Relaxed surfaces of LaN3Y2 (P4/nmm)

Miller indices refer to the conventional cell with roughly a = 3.5 Å, c = 15.2 Å. A slab's termination, or an adsorbate's site, needn't be the most stable one. Unless it was free, the lattice is the bulk crystal's, which may come from another functional.

A (001) slab (2 La, 6 N and 4 Y atoms), relaxed in r2SCAN:
12
Lattice="3.5485 0 0 0 3.5485 0 0 0 28.0001" pbc="T T F"
La 2.661 2.661 7.834
N 0.887 0.887 8.062
Y 0.887 0.887 10.38
N 2.661 2.661 10.355
N 0.887 0.887 12.802
Y 2.661 2.661 12.793
Y 0.887 0.887 15.207
N 2.661 2.661 15.199
N 0.887 0.887 17.645
Y 2.661 2.661 17.62
N 2.661 2.661 19.938
La 0.887 0.887 20.166

A (111) slab (10 La, 30 N and 20 Y atoms), relaxed in r2SCAN:
60
Lattice="5.0184 0 0 2.5092 15.5457 0 0 0 27.5401" pbc="T T F"
La 5.018 1.752 7.549
N 2.509 1.76 7.825
N 5.018 3.913 8.374
Y 2.509 3.965 8.44
N 2.509 6.275 8.904
Y 5.018 6.275 8.876
Y 2.509 8.585 9.297
N 5.018 8.59 9.319
La 2.509 13.312 9.636
N 2.509 10.943 9.669
Y 5.018 10.901 9.672
La 2.509 0.693 9.913
N 5.018 13.304 9.876
N 5.018 1.017 10
Y 5.018 3.341 10.694
N 2.509 3.434 10.691
N 5.018 5.793 11.15
Y 2.509 5.782 11.208
N 2.509 8.232 11.609
Y 5.018 8.205 11.654
N 5.018 10.61 11.975
Y 2.509 10.65 12.032
N 2.509 13.14 12.149
La 5.018 13.196 12.304
La 5.018 0.336 12.539
N 2.509 0.527 12.69
Y 2.509 2.848 13.055
N 5.018 2.889 13.087
Y 5.018 5.325 13.542
N 2.509 5.36 13.554
Y 2.509 7.791 13.998
N 5.018 7.755 13.986
N 2.509 10.227 14.454
Y 5.018 10.267 14.485
N 5.018 12.589 14.85
La 2.509 12.78 15.001
La 5.018 15.465 15.236
N 2.509 15.522 15.391
Y 5.018 2.466 15.508
N 2.509 2.506 15.565
Y 2.509 4.911 15.886
N 5.018 4.884 15.931
Y 5.018 7.334 16.332
N 2.509 7.323 16.39
N 5.018 9.682 16.849
Y 2.509 9.774 16.847
N 2.509 12.099 17.54
La 5.018 12.423 17.627
N 5.018 15.358 17.664
Y 2.509 2.215 17.868
N 5.018 2.173 17.871
La 2.509 15.35 17.904
N 2.509 4.526 18.221
Y 5.018 4.53 18.244
N 5.018 6.84 18.636
Y 2.509 6.841 18.664
Y 5.018 9.151 19.1
N 2.509 9.203 19.166
N 5.018 11.356 19.715
La 2.509 11.364 19.991

A (110) slab (10 La, 30 N and 20 Y atoms), relaxed in r2SCAN:
60
Lattice="5.0184 0 0 0 15.3419 0 0 0 25.6767" pbc="T T F"
La 2.509 1.71 7.595
La 0 13.632 7.595
N 0 1.777 7.831
N 2.509 13.565 7.831
Y 0 4.125 8.022
N 2.509 4.072 8.002
Y 2.509 11.217 8.022
N 0 11.27 8.002
N 0 6.488 8.087
Y 2.509 6.488 8.06
Y 0 8.854 8.06
N 2.509 8.854 8.087
La 0 1.354 10.177
N 2.509 1.55 10.157
N 0 13.792 10.157
La 2.509 13.988 10.177
N 0 4.02 10.35
N 2.509 11.322 10.35
Y 2.509 3.964 10.37
Y 0 6.44 10.442
N 2.509 6.437 10.397
N 0 8.905 10.397
Y 2.509 8.902 10.442
Y 0 11.378 10.37
La 2.509 1.4 12.838
N 0 1.546 12.838
Y 0 3.926 12.838
N 2.509 3.95 12.838
N 0 6.445 12.838
Y 2.509 6.422 12.838
Y 0 8.92 12.838
N 2.509 8.897 12.838
N 0 11.392 12.838
Y 2.509 11.416 12.838
N 2.509 13.796 12.838
La 0 13.941 12.838
Y 0 6.44 15.235
Y 2.509 8.902 15.235
N 0 4.02 15.327
Y 2.509 3.964 15.306
N 2.509 6.437 15.28
N 0 8.905 15.28
N 2.509 11.322 15.327
Y 0 11.378 15.306
La 0 1.354 15.499
N 2.509 1.55 15.52
N 0 13.792 15.52
La 2.509 13.988 15.499
N 0 6.488 17.59
Y 2.509 6.488 17.616
Y 0 8.854 17.616
N 2.509 8.854 17.59
Y 0 4.125 17.655
N 2.509 4.072 17.675
Y 2.509 11.217 17.655
N 0 11.27 17.675
N 0 1.777 17.846
N 2.509 13.565 17.846
La 2.509 1.71 18.082
La 0 13.632 18.082
